Relaxed point defects in Be4Te3Se (P-4m2)

Each is one defect in a periodic cell, named by the atoms that it adds and removes. Nearby atoms may have rearranged, and its site needn't be the most stable one. Unless it was free, the lattice is the bulk crystal's, which may come from another functional.

Sn in place of one Se atom (Be32Se7SnTe24, charge +3, atomic moments summing to 0.6 μB), relaxed in r2SCAN:
64
Lattice="-7.84 -7.84 0 7.84 -7.84 0 0 -7.84 11.0489" pbc="T T T"
Te 0.013 -11.761 0.004
Te 0.007 -7.84 0
Te -3.91 -3.928 0.005
Te 0.008 -3.919 0
Be -0.005 -13.747 1.414
Be -3.871 -9.778 1.408
Be 0.003 -9.803 1.423
Be 3.897 -9.784 1.409
Be -3.872 -5.899 1.415
Be 0.005 -5.875 1.422
Be 3.895 -5.887 1.398
Be 0.001 -1.932 1.408
Te 1.963 -9.804 2.844
Te 1.965 -5.877 2.842
Te -1.959 -13.691 2.863
Te 1.947 -13.71 2.885
Te -5.89 -9.808 2.884
Te -1.948 -9.797 2.856
Te 5.896 -9.819 2.869
Te -1.946 -5.877 2.857
Be -2.371 -15.671 4.156
Be 2.39 -15.681 4.171
Be -5.84 -11.79 4.302
Be 5.852 -11.785 4.305
Be -1.986 -11.73 4.303
Be 2.001 -11.731 4.306
Be -1.887 -7.838 4.28
Be 1.898 -7.84 4.27
Sn -0.011 -15.721 5.318
Se -3.911 -11.761 5.514
Se 3.929 -11.757 5.52
Se 0.007 -11.664 5.487
Se -3.785 -7.843 5.546
Se 0.009 -7.836 5.511
Se 3.798 -7.835 5.53
Se 0.007 -4.006 5.488
Be -3.953 -13.694 6.713
Be 3.964 -13.691 6.72
Be -3.874 -9.832 6.723
Be 3.884 -9.818 6.711
Be 0.011 -9.724 6.759
Be 0.012 -5.951 6.761
Be 0.03 -18.154 7.003
Be 0.02 -13.189 7.006
Te -1.971 -17.611 8.132
Te -1.971 -13.741 8.141
Te 2.001 -17.63 8.163
Te -5.872 -13.72 8.185
Te 1.995 -13.728 8.152
Te 5.892 -13.717 8.182
Te -1.947 -9.8 8.186
Te 1.967 -9.801 8.184
Be -1.929 -19.627 9.62
Be 1.968 -19.638 9.634
Be -5.864 -15.681 9.61
Be -1.921 -15.679 9.618
Be 1.94 -15.676 9.626
Be 5.879 -15.678 9.612
Be -1.94 -11.731 9.625
Be 1.965 -11.724 9.63
Te -3.905 -19.581 11.04
Te -3.904 -15.677 11.038
Te 3.922 -15.679 11.027
Te 0.009 -7.836 11.027

Sn in place of one Se atom (Be64Se15SnTe48), relaxed in r2SCAN:
128
Lattice="7.84 7.84 -11.0489 7.84 -7.84 -11.0489 -7.84 7.84 -11.0489" pbc="T T T"
Te 7.83 7.841 -33.118
Te 5.844 5.881 -30.256
Te 5.843 9.798 -30.256
Be 5.62 7.84 -28.776
Sn 7.785 7.842 -27.627
Be 7.871 5.631 -26.488
Be 3.896 5.861 -26.4
Be 3.895 9.821 -26.4
Te 5.897 5.87 -25.017
Te 9.799 5.85 -24.993
Be 5.905 7.841 -23.584
Be 1.951 3.906 -23.51
Be 5.874 3.921 -23.542
Be 9.803 3.91 -23.532
Be 1.961 7.839 -23.531
Be 1.95 11.774 -23.511
Te 3.904 0.002 -22.08
Te 7.824 0.002 -22.097
Te 11.755 0.001 -22.09
Te 0.002 3.9 -22.061
Te 3.921 3.917 -22.096
Te 7.832 3.927 -22.113
Te 11.755 3.921 -22.099
Te 3.945 7.841 -22.135
Te 0.001 11.781 -22.061
Be 7.828 1.971 -20.67
Be 11.742 1.968 -20.659
Be 0.001 5.882 -20.657
Be 3.936 5.89 -20.68
Be 7.837 5.885 -20.675
Be 0.002 9.799 -20.657
Be 3.935 9.791 -20.68
Be -0.01 1.939 -20.607
Be 3.911 1.963 -20.646
Be -0.009 13.741 -20.607
Te -1.976 5.893 -19.252
Te 1.978 5.89 -19.251
Te -1.976 9.787 -19.252
Te 1.978 9.791 -19.25
Te 5.879 -1.963 -19.23
Te 9.776 -1.966 -19.236
Te 1.966 -1.947 -19.177
Te 1.964 1.947 -19.175
Te 5.878 1.964 -19.232
Te 9.776 1.967 -19.235
Te 5.884 5.887 -19.238
Te 9.792 5.884 -19.241
Te 5.884 9.794 -19.239
Be 5.935 0.001 -17.787
Be 9.73 0 -17.791
Be -1.989 3.944 -17.801
Be 1.98 3.947 -17.794
Be 5.884 3.928 -17.795
Be 9.784 3.927 -17.795
Be -1.975 7.84 -17.794
Be 1.97 7.84 -17.796
Be 5.883 7.84 -17.791
Be -1.989 11.736 -17.802
Be 1.98 11.733 -17.793
Be 2.207 -0.002 -17.687
Se 7.833 0.001 -16.552
Se 3.934 3.939 -16.572
Se 7.834 3.929 -16.57
Se 11.739 3.938 -16.576
Se -0.002 4.069 -16.618
Se -0.001 7.842 -16.593
Se 3.925 7.84 -16.575
Se -0.002 11.616 -16.618
Se 3.935 11.742 -16.573
Se 4.059 0.001 -16.521
Se 11.604 0.001 -16.54
Be 0.03 2.212 -15.439
Be -0.003 5.943 -15.351
Be -0.001 9.74 -15.352
Be 3.946 -1.99 -15.336
Be 7.84 -1.973 -15.344
Be 3.946 1.991 -15.335
Be 7.84 1.973 -15.344
Be -3.931 5.889 -15.348
Be 3.925 5.891 -15.346
Be 7.837 5.886 -15.347
Be -3.93 9.793 -15.348
Be 3.926 9.79 -15.347
Te -1.943 1.974 -13.967
Te 5.892 -1.978 -13.893
Te 9.792 -1.975 -13.896
Te 1.959 1.992 -13.943
Te 5.893 1.978 -13.893
Te 9.792 1.975 -13.895
Te -1.97 5.891 -13.913
Te 1.964 5.896 -13.914
Te 5.882 5.884 -13.905
Te -1.968 9.793 -13.914
Te 1.964 9.787 -13.915
Be 5.89 -3.934 -12.458
Be 1.94 0 -12.532
Be 5.883 0 -12.483
Be -1.966 3.923 -12.492
Be 1.962 3.933 -12.482
Be 5.89 3.934 -12.458
Be -5.893 7.841 -12.463
Be -1.979 7.842 -12.47
Be 1.955 7.841 -12.468
Be 5.877 7.84 -12.467
Te 0.001 0.001 -11.075
Te 3.901 0.001 -11.085
Te -0.008 3.916 -11.063
Te 7.839 0.001 -11.048
Te -3.92 3.925 -11.048
Te 3.915 3.921 -11.049
Be 3.905 -1.949 -9.63
Be 3.905 1.949 -9.63
Be -0.003 1.956 -9.627
Be -3.927 5.879 -9.598
Be -0.013 5.873 -9.622
Be 3.902 5.875 -9.61
Te 1.952 1.957 -8.192
Be 1.952 0.001 -6.748
Be -1.955 3.912 -6.746
Be 1.945 3.914 -6.747
Se -0.001 0.001 -5.524
Se 3.907 0.002 -5.528
Se -0.005 3.912 -5.522
Se 3.899 3.905 -5.528
Be -0.003 1.955 -4.298
Te 1.952 -1.953 -2.857
Te -1.958 1.956 -2.856
Te 1.952 1.954 -2.858

Sn in place of one Se atom (Be64Se15SnTe48, charge -1, atomic moments summing to 0.6 μB), relaxed in r2SCAN:
128
Lattice="7.84 7.84 -11.0489 7.84 -7.84 -11.0489 -7.84 7.84 -11.0489" pbc="T T T"
Te 5.853 5.88 -30.272
Te 5.853 9.799 -30.271
Be 5.712 7.84 -28.792
Sn 7.835 7.838 -27.627
Be 7.843 5.714 -26.45
Be 3.912 5.873 -26.396
Be 3.912 9.807 -26.396
Te 5.882 5.855 -24.977
Te 9.8 5.853 -24.975
Be 5.894 7.84 -23.573
Be 1.951 3.915 -23.517
Be 5.867 3.925 -23.532
Be 9.812 3.923 -23.532
Be 1.958 7.839 -23.531
Be 1.951 11.764 -23.518
Te -0.002 0 -22.085
Te 3.916 0 -22.093
Te 11.759 0 -22.094
Te 0 3.908 -22.074
Te 3.918 3.921 -22.098
Te 7.839 3.923 -22.105
Te 3.933 7.84 -22.122
Te 0 11.773 -22.073
Te 3.918 11.76 -22.098
Be 3.915 1.973 -20.659
Be 7.838 1.967 -20.666
Be 11.762 1.973 -20.661
Be 0 5.881 -20.657
Be 3.925 5.888 -20.673
Be 7.84 5.883 -20.67
Be 0 9.798 -20.657
Be 3.925 9.792 -20.673
Be -0.001 1.945 -20.618
Be -0.001 13.735 -20.619
Te 1.984 -1.958 -19.22
Te 5.886 -1.961 -19.233
Te 9.791 -1.962 -19.235
Te 1.984 1.958 -19.22
Te 5.886 1.96 -19.233
Te 9.792 1.962 -19.235
Te -1.97 5.887 -19.242
Te 1.97 5.886 -19.242
Te 5.882 5.883 -19.235
Te -1.97 9.792 -19.242
Te 1.97 9.794 -19.242
Te 5.882 9.797 -19.235
Be 5.917 0 -17.779
Be 9.761 0 -17.781
Be -1.969 3.927 -17.798
Be 1.967 3.926 -17.796
Be 5.882 3.92 -17.794
Be 9.795 3.919 -17.793
Be -1.965 7.839 -17.796
Be 1.964 7.84 -17.797
Be 5.88 7.839 -17.794
Be -1.969 11.752 -17.797
Be 1.966 11.753 -17.796
Be 2.125 0.001 -17.739
Se 7.84 0 -16.557
Se 3.931 3.931 -16.573
Se 7.838 3.926 -16.571
Se 11.747 3.931 -16.574
Se -0.001 4.025 -16.603
Se 0 7.84 -16.589
Se 3.924 7.84 -16.576
Se -0.001 11.655 -16.602
Se 4.027 0 -16.547
Se 11.649 0 -16.548
Be 0.003 2.126 -15.402
Be -3.919 5.883 -15.35
Be 0 5.915 -15.365
Be 0 9.764 -15.365
Be 3.928 -1.968 -15.345
Be 7.84 -1.966 -15.345
Be 3.929 1.968 -15.345
Be 7.841 1.966 -15.345
Be 3.921 5.883 -15.349
Be 7.84 5.882 -15.348
Be -3.919 9.797 -15.35
Be 3.921 9.797 -15.349
Te 5.887 -1.97 -13.904
Te 9.794 -1.969 -13.904
Te -1.957 1.984 -13.93
Te 1.96 1.985 -13.927
Te 5.888 1.97 -13.904
Te 9.794 1.968 -13.904
Te -1.96 5.886 -13.914
Te 1.962 5.887 -13.916
Te 5.882 5.88 -13.911
Te -1.96 9.794 -13.915
Te 1.962 9.793 -13.916
Be 5.887 -3.925 -12.467
Be 1.946 -0.001 -12.523
Be 5.882 0 -12.483
Be -1.973 3.915 -12.483
Be 1.972 3.917 -12.483
Be 5.888 3.924 -12.467
Be -5.884 7.839 -12.472
Be -1.967 7.84 -12.478
Be 1.965 7.84 -12.479
Be 5.88 7.84 -12.472
Te 0 0.001 -11.064
Te 3.908 0 -11.073
Te -0.001 3.917 -11.057
Te -0.001 7.84 -11.05
Te 3.919 -3.919 -11.049
Te 7.839 0 -11.048
Te 3.919 3.918 -11.049
Be 3.916 -1.952 -9.624
Be 0 1.957 -9.621
Be 3.916 1.951 -9.624
Be -3.925 5.868 -9.61
Be -0.002 5.873 -9.617
Be 3.922 5.867 -9.612
Te 1.959 -1.959 -8.186
Te 1.959 1.958 -8.186
Be 1.957 -0.001 -6.746
Be -1.959 3.919 -6.745
Be 1.955 3.92 -6.745
Se -0.001 0 -5.525
Se 3.913 0 -5.529
Se -3.909 3.909 -5.524
Se -0.002 3.915 -5.522
Se 3.907 3.909 -5.525
Be 0 1.958 -4.3
Te 1.959 -1.959 -2.864
Te -1.957 1.959 -2.863
Te 1.958 1.958 -2.864

Sn in place of one Se atom (Be64Se15SnTe48, charge +1, atomic moments summing to 0.5 μB), relaxed in r2SCAN:
128
Lattice="7.84 7.84 -11.0489 7.84 -7.84 -11.0489 -7.84 7.84 -11.0489" pbc="T T T"
Te 7.834 7.84 -33.118
Te 5.852 5.879 -30.262
Te 5.842 9.811 -30.274
Be 5.591 7.858 -28.831
Sn 7.754 7.838 -27.7
Be 3.885 5.863 -26.424
Be 3.878 9.823 -26.42
Be 7.897 5.515 -26.31
Te 5.891 5.893 -25.026
Te 5.878 9.799 -25.013
Be 5.91 7.842 -23.554
Be 1.957 3.906 -23.519
Be 5.885 3.905 -23.536
Be 9.811 3.891 -23.519
Be 1.969 7.839 -23.533
Be 1.954 11.774 -23.518
Te 3.908 0.001 -22.077
Te 11.758 -0.001 -22.088
Te 0.009 3.904 -22.066
Te 3.924 3.916 -22.097
Te 7.838 3.925 -22.112
Te 0.012 7.84 -22.094
Te 3.945 7.837 -22.125
Te 0.006 11.775 -22.066
Be 7.824 1.964 -20.673
Be 11.73 1.965 -20.666
Be 0.005 5.88 -20.653
Be 3.941 5.884 -20.671
Be 7.841 5.882 -20.668
Be 0.006 9.799 -20.653
Be 3.943 9.792 -20.673
Be -0.011 1.942 -20.624
Be 3.92 1.955 -20.648
Be -0.008 13.737 -20.625
Te 1.962 -1.961 -19.186
Te 5.882 -1.963 -19.234
Te 9.776 -1.966 -19.24
Te 1.95 1.942 -19.169
Te 5.876 1.96 -19.234
Te 9.771 1.969 -19.243
Te -1.969 5.892 -19.241
Te 1.98 5.88 -19.244
Te 5.89 5.884 -19.235
Te -1.968 9.793 -19.241
Te 1.983 9.791 -19.245
Be 5.94 -0.002 -17.794
Be 9.719 0.002 -17.806
Be -2.002 3.942 -17.799
Be 1.994 3.942 -17.785
Be 5.89 3.925 -17.797
Be 9.78 3.926 -17.799
Be -1.971 7.842 -17.788
Be 1.978 7.836 -17.794
Be 5.886 7.839 -17.788
Be -1.996 11.741 -17.796
Be 2 11.729 -17.789
Be 2.226 -0.022 -17.733
Se 7.833 0 -16.557
Se 11.603 0.005 -16.56
Se 3.938 3.933 -16.572
Se 7.835 3.927 -16.573
Se 11.738 3.935 -16.58
Se -0.001 4.04 -16.606
Se 0.005 7.84 -16.59
Se 3.926 7.839 -16.572
Se 0.007 11.64 -16.607
Se 4.049 -0.004 -16.532
Be 7.844 -1.973 -15.35
Be 3.963 1.991 -15.35
Be 7.84 1.973 -15.351
Be -3.931 5.891 -15.35
Be 7.84 5.885 -15.351
Be 3.968 -1.996 -15.348
Be 0.03 2.331 -15.253
Be 0.002 5.948 -15.343
Be 3.932 5.89 -15.346
Be 0.007 9.731 -15.344
Be -3.929 9.792 -15.35
Be 3.934 9.786 -15.345
Te 1.994 -1.982 -13.923
Te 5.9 -1.977 -13.895
Te 9.799 -1.972 -13.903
Te 1.983 1.973 -13.931
Te 5.895 1.975 -13.895
Te 9.792 1.972 -13.901
Te -1.965 5.892 -13.916
Te 1.966 5.894 -13.915
Te 5.886 5.883 -13.906
Te -1.961 9.792 -13.918
Te 1.968 9.782 -13.913
Be 5.894 -3.936 -12.46
Be 1.952 -0.002 -12.494
Be 5.891 -0.001 -12.48
Be -1.96 3.941 -12.482
Be 1.967 3.946 -12.473
Be 5.891 3.934 -12.462
Be -5.889 7.841 -12.466
Be -1.976 7.842 -12.467
Be 1.96 7.838 -12.464
Be 5.88 7.838 -12.469
Te 0.006 0 -11.067
Te 3.917 0.002 -11.068
Te -0.001 3.916 -11.062
Te -0.013 7.84 -11.053
Te 3.921 -3.919 -11.046
Te -3.918 3.922 -11.048
Te 3.92 3.921 -11.047
Be 3.91 -1.953 -9.62
Be 0.002 1.958 -9.619
Be 3.911 1.955 -9.619
Be -3.912 5.88 -9.603
Be -0.011 5.877 -9.623
Be 3.894 5.879 -9.613
Te 1.955 -1.956 -8.191
Te -1.949 1.954 -8.187
Te 1.957 1.958 -8.19
Be 1.944 3.915 -6.75
Be 1.954 0 -6.746
Be -1.946 3.912 -6.747
Se 0.001 0 -5.527
Se 3.911 0.002 -5.527
Se -3.898 3.903 -5.523
Se -0.001 3.914 -5.525
Se 3.902 3.909 -5.53
Be 0 1.954 -4.303
Te 1.955 -1.951 -2.858
Te -1.952 1.955 -2.856
Te 1.955 1.953 -2.86

Cu in place of one Be atom (Be63CuSe16Te48, charge -1), relaxed in r2SCAN:
128
Lattice="7.84 7.84 -11.0489 7.84 -7.84 -11.0489 -7.84 7.84 -11.0489" pbc="T T T"
Te 5.87 5.869 -30.3
Be 5.911 7.811 -28.834
Se 7.842 7.714 -27.678
Se 3.929 7.838 -27.621
Be 3.93 5.885 -26.402
Be 7.84 5.859 -26.438
Be 3.927 9.8 -26.376
Te 5.885 5.883 -24.969
Te 9.794 5.883 -24.969
Te 5.829 9.799 -24.929
Be 1.961 3.923 -23.53
Be 5.878 3.928 -23.538
Be 9.803 3.928 -23.538
Be 1.962 7.844 -23.536
Be 5.864 7.86 -23.537
Be 1.961 11.758 -23.535
Te 3.921 0.002 -22.097
Te 11.76 0.001 -22.097
Te 3.92 3.92 -22.096
Te 7.84 3.922 -22.1
Te 3.914 7.835 -22.095
Te 3.913 11.765 -22.094
Be 7.84 1.961 -20.659
Be 0 5.885 -20.663
Be 3.915 5.889 -20.666
Be 7.841 5.891 -20.666
Be 0 9.799 -20.665
Be 3.917 9.8 -20.666
Be 0 13.714 -20.661
Be 0 1.959 -20.645
Be 3.904 1.96 -20.648
Be 11.777 1.96 -20.647
Te 1.97 -1.971 -19.251
Te -1.969 5.895 -19.251
Te 1.969 5.896 -19.251
Te 5.878 -1.957 -19.235
Te 9.801 -1.957 -19.236
Te -1.951 1.961 -19.212
Te 1.952 1.962 -19.212
Te 5.877 1.961 -19.229
Te 9.803 1.961 -19.229
Te 5.878 5.88 -19.236
Te -1.96 9.801 -19.237
Te 1.96 9.801 -19.237
Be 1.93 -0.029 -17.785
Be 5.869 -0.001 -17.783
Be 9.812 -0.002 -17.783
Be 5.869 3.923 -17.784
Be 9.812 3.923 -17.783
Be -1.929 3.951 -17.785
Be 1.93 3.952 -17.786
Be -1.957 7.843 -17.795
Be 1.959 7.843 -17.795
Be 5.877 7.84 -17.793
Be -1.957 11.759 -17.796
Be 1.958 11.759 -17.796
Se 3.914 -0.001 -16.571
Se 7.841 0.003 -16.576
Se -3.911 3.923 -16.571
Se 3.913 3.922 -16.572
Se 7.841 3.919 -16.577
Se 0.001 4.048 -16.63
Se -3.918 7.84 -16.573
Se 3.921 7.84 -16.572
Se 0.001 7.869 -16.581
Se 0.001 11.734 -16.582
Be 3.909 -1.954 -15.353
Be 7.839 -1.956 -15.355
Cu 0.004 1.962 -15.403
Be -3.91 5.875 -15.352
Be 0 5.903 -15.389
Be 3.909 5.874 -15.353
Be 7.84 5.877 -15.356
Be -3.914 9.801 -15.357
Be 0 9.801 -15.364
Be 3.913 9.801 -15.356
Be 3.914 1.96 -15.327
Be 7.84 1.961 -15.349
Te 5.878 -1.962 -13.922
Te 9.8 -1.961 -13.923
Te 2.012 1.958 -13.879
Te 5.896 1.962 -13.922
Te 9.784 1.962 -13.923
Te -1.955 5.875 -13.92
Te 1.953 5.875 -13.92
Te 5.878 5.883 -13.923
Te -1.957 9.8 -13.918
Te 1.955 9.8 -13.917
Te 5.878 9.801 -13.921
Be 5.88 -3.917 -12.481
Be 1.977 0.019 -12.488
Be 5.878 0.004 -12.487
Be -1.977 3.898 -12.487
Be 1.978 3.899 -12.487
Be 5.88 3.918 -12.485
Be -5.879 7.838 -12.481
Be -1.961 7.831 -12.49
Be 1.963 7.831 -12.489
Be 5.88 7.838 -12.482
Te 0 0.001 -11.059
Te 7.84 0.001 -11.059
Te 0 3.918 -11.058
Te 7.84 3.919 -11.055
Te 0 7.84 -11.051
Te 3.92 -3.921 -11.047
Te 7.84 -3.923 -11.05
Te 3.925 -0.005 -11.046
Te 3.928 3.925 -11.045
Be 3.926 -1.951 -9.616
Be 0 1.959 -9.625
Be 3.923 1.959 -9.618
Be -3.924 5.871 -9.617
Be 0 5.87 -9.618
Be 3.925 5.871 -9.617
Te 1.963 -1.96 -8.187
Te -1.958 1.96 -8.186
Te 1.958 1.96 -8.186
Be 1.964 0 -6.745
Be -1.963 3.921 -6.745
Be 1.964 3.921 -6.746
Se 0.001 0 -5.527
Se -3.92 3.921 -5.525
Se 0.001 3.921 -5.527
Se 3.922 3.921 -5.525
Be 0 1.96 -4.307
Te 1.96 -1.957 -2.873
Te 1.961 1.96 -2.872
Te 0 0.002 0

Bi in place of one Se atom (Be32BiSe7Te24, charge +1, atomic moments summing to 1.4 μB), loosely relaxed in r2SCAN:
64
Lattice="-7.84 -7.84 0 7.84 -7.84 0 0 -7.84 11.0489" pbc="T T T"
Be -0.007 -13.733 1.438
Be -3.905 -9.794 1.421
Be -0.004 -9.803 1.422
Be 3.901 -9.803 1.411
Be -3.904 -5.88 1.419
Be -0.002 -5.872 1.425
Be 3.901 -5.872 1.407
Be -0.008 -1.94 1.434
Te -1.986 -13.701 2.84
Te 1.953 -9.796 2.846
Te 5.856 -9.81 2.842
Te 1.957 -5.878 2.848
Te 1.971 -13.709 2.862
Te -5.874 -9.804 2.862
Te -1.955 -9.79 2.855
Te -1.954 -5.883 2.855
Be -2.219 -15.676 4.239
Be 2.226 -15.677 4.264
Be -5.862 -11.77 4.295
Be 5.862 -11.767 4.289
Be -1.977 -11.746 4.289
Be 1.978 -11.743 4.295
Be -1.916 -7.837 4.299
Be 1.918 -7.837 4.291
Bi -0.032 -15.679 5.455
Se -3.914 -11.76 5.515
Se 3.925 -11.756 5.516
Se 0.004 -11.688 5.496
Se -3.814 -7.838 5.547
Se 0.004 -7.837 5.516
Se 3.813 -7.836 5.532
Se 0.003 -3.985 5.495
Be -3.941 -13.706 6.728
Be 3.948 -13.699 6.737
Be -3.893 -9.817 6.738
Be 0.006 -9.758 6.742
Be 3.898 -9.808 6.726
Be 0.005 -5.915 6.741
Be 0.023 -17.936 6.881
Be 0.023 -13.418 6.878
Te -1.977 -17.635 8.176
Te 1.996 -17.646 8.193
Te -5.881 -13.722 8.184
Te -1.975 -13.718 8.176
Te 1.995 -13.705 8.19
Te 5.895 -13.717 8.186
Te -1.946 -9.798 8.186
Te 1.96 -9.793 8.184
Be -1.953 -19.614 9.623
Be 1.968 -19.622 9.622
Be -5.872 -15.677 9.616
Be -1.946 -15.676 9.613
Be 1.952 -15.675 9.616
Be 5.878 -15.678 9.617
Be -1.953 -11.74 9.624
Be 1.967 -11.732 9.624
Te -3.914 -19.589 11.04
Te 0.007 -19.604 11.046
Te -7.835 -15.675 11.04
Te -3.909 -15.678 11.045
Te 0.002 -15.676 11.044
Te 3.919 -15.679 11.037
Te -3.916 -11.762 11.041
Te 0.007 -11.752 11.047

Bi in place of one Se atom (Be32BiSe7Te24, charge +3, atomic moments summing to 1.4 μB), loosely relaxed in r2SCAN:
64
Lattice="-7.84 -7.84 0 7.84 -7.84 0 0 -7.84 11.0489" pbc="T T T"
Te 0.004 -11.762 0.001
Te -3.924 -3.942 0
Te 0.002 -3.914 0.002
Be -0.004 -13.742 1.429
Be -3.876 -9.78 1.421
Be -0.002 -9.799 1.426
Be 3.904 -9.793 1.41
Be -3.875 -5.895 1.421
Be 0 -5.876 1.429
Be 3.906 -5.878 1.405
Be -0.004 -1.931 1.426
Te 1.956 -9.795 2.84
Te 1.961 -5.878 2.84
Te -1.965 -13.686 2.856
Te 1.949 -13.699 2.881
Te -5.892 -9.814 2.881
Te -1.955 -9.791 2.859
Te 5.878 -9.826 2.856
Te -1.954 -5.881 2.861
Be -2.344 -15.676 4.139
Be 2.358 -15.676 4.152
Be -5.854 -11.793 4.314
Be 5.86 -11.783 4.312
Be -1.979 -11.729 4.312
Be 1.987 -11.72 4.314
Be -1.898 -7.837 4.298
Be 1.91 -7.837 4.283
Se -3.918 -11.758 5.52
Se 3.921 -11.758 5.521
Se -0.004 -11.65 5.5
Se 0.004 -7.838 5.517
Se 3.82 -7.836 5.538
Se -0.004 -4.024 5.5
Bi -0.006 -15.679 5.589
Se -3.822 -7.837 5.552
Be -3.95 -13.695 6.726
Be 3.946 -13.689 6.74
Be -3.893 -9.827 6.738
Be 3.891 -9.818 6.724
Be 0.006 -9.74 6.747
Be 0.007 -5.934 6.746
Be 0.02 -17.977 6.837
Be 0.02 -13.377 6.837
Te -1.988 -17.624 8.168
Te 1.982 -17.647 8.177
Te -5.886 -13.719 8.186
Te -1.987 -13.73 8.169
Te 1.981 -13.707 8.179
Te 5.886 -13.715 8.192
Te -1.955 -9.8 8.193
Te 1.955 -9.794 8.184
Be -1.933 -19.616 9.62
Be 1.964 -19.632 9.633
Be -5.875 -15.677 9.611
Be -1.936 -15.677 9.616
Be 1.948 -15.678 9.618
Be 5.878 -15.677 9.616
Be -1.934 -11.738 9.622
Be 1.961 -11.72 9.631
Te -3.925 -19.57 11.043
Te -3.925 -15.678 11.047
Te 0.001 -15.676 11.043
Te 3.919 -15.678 11.03
Te 0.001 -7.835 11.032

Bi in place of one Se atom (Be32BiSe7Te24, charge +2, atomic moments summing to 2.1 μB), loosely relaxed in r2SCAN:
64
Lattice="-7.84 -7.84 0 7.84 -7.84 0 0 -7.84 11.0489" pbc="T T T"
Be -0.001 -13.733 1.423
Be -3.895 -9.79 1.409
Be 0 -9.795 1.424
Be 3.901 -9.786 1.415
Be -3.891 -5.87 1.408
Be 0.001 -5.866 1.426
Be 3.9 -5.876 1.413
Be 0 -1.929 1.42
Te 1.967 -13.682 2.848
Te -5.877 -9.818 2.85
Te -1.958 -9.779 2.845
Te 1.958 -9.784 2.849
Te -1.956 -5.879 2.848
Te -1.964 -13.681 2.853
Te 5.88 -9.818 2.853
Te 1.96 -5.876 2.85
Be -2.319 -15.67 4.136
Be 2.284 -15.67 4.144
Be -5.861 -11.776 4.306
Be 5.861 -11.779 4.302
Be -1.978 -11.719 4.301
Be 1.979 -11.724 4.306
Be -1.913 -7.83 4.293
Be 1.917 -7.83 4.296
Se 3.922 -11.752 5.516
Se -3.917 -11.749 5.514
Se -0.003 -11.667 5.497
Se -3.843 -7.831 5.531
Se 0.002 -7.83 5.516
Se 3.841 -7.83 5.545
Se -0.004 -3.993 5.496
Bi 0.034 -15.67 5.572
Be -3.95 -13.684 6.736
Be 3.938 -13.692 6.729
Be -3.902 -9.81 6.728
Be 3.891 -9.815 6.735
Be -0.003 -9.746 6.742
Be -0.002 -5.913 6.742
Be -0.001 -17.947 6.867
Be -0.001 -13.393 6.867
Te -1.988 -17.632 8.18
Te 1.985 -17.637 8.181
Te -5.892 -13.714 8.184
Te -1.988 -13.709 8.179
Te 1.984 -13.703 8.181
Te 5.882 -13.713 8.182
Te -1.96 -9.787 8.182
Te 1.947 -9.787 8.182
Be -1.955 -19.613 9.62
Be 1.956 -19.618 9.628
Be -5.871 -15.671 9.614
Be -1.943 -15.67 9.614
Be 1.946 -15.67 9.62
Be 5.871 -15.67 9.611
Be -1.955 -11.727 9.619
Be 1.957 -11.721 9.628
Te -0.003 -19.6 11.045
Te -3.912 -15.671 11.044
Te -0.002 -15.67 11.045
Te 3.918 -15.672 11.033
Te -3.92 -11.75 11.036
Te -0.003 -11.745 11.044
Te 3.92 -11.75 11.037
Te 0 -7.829 11.026
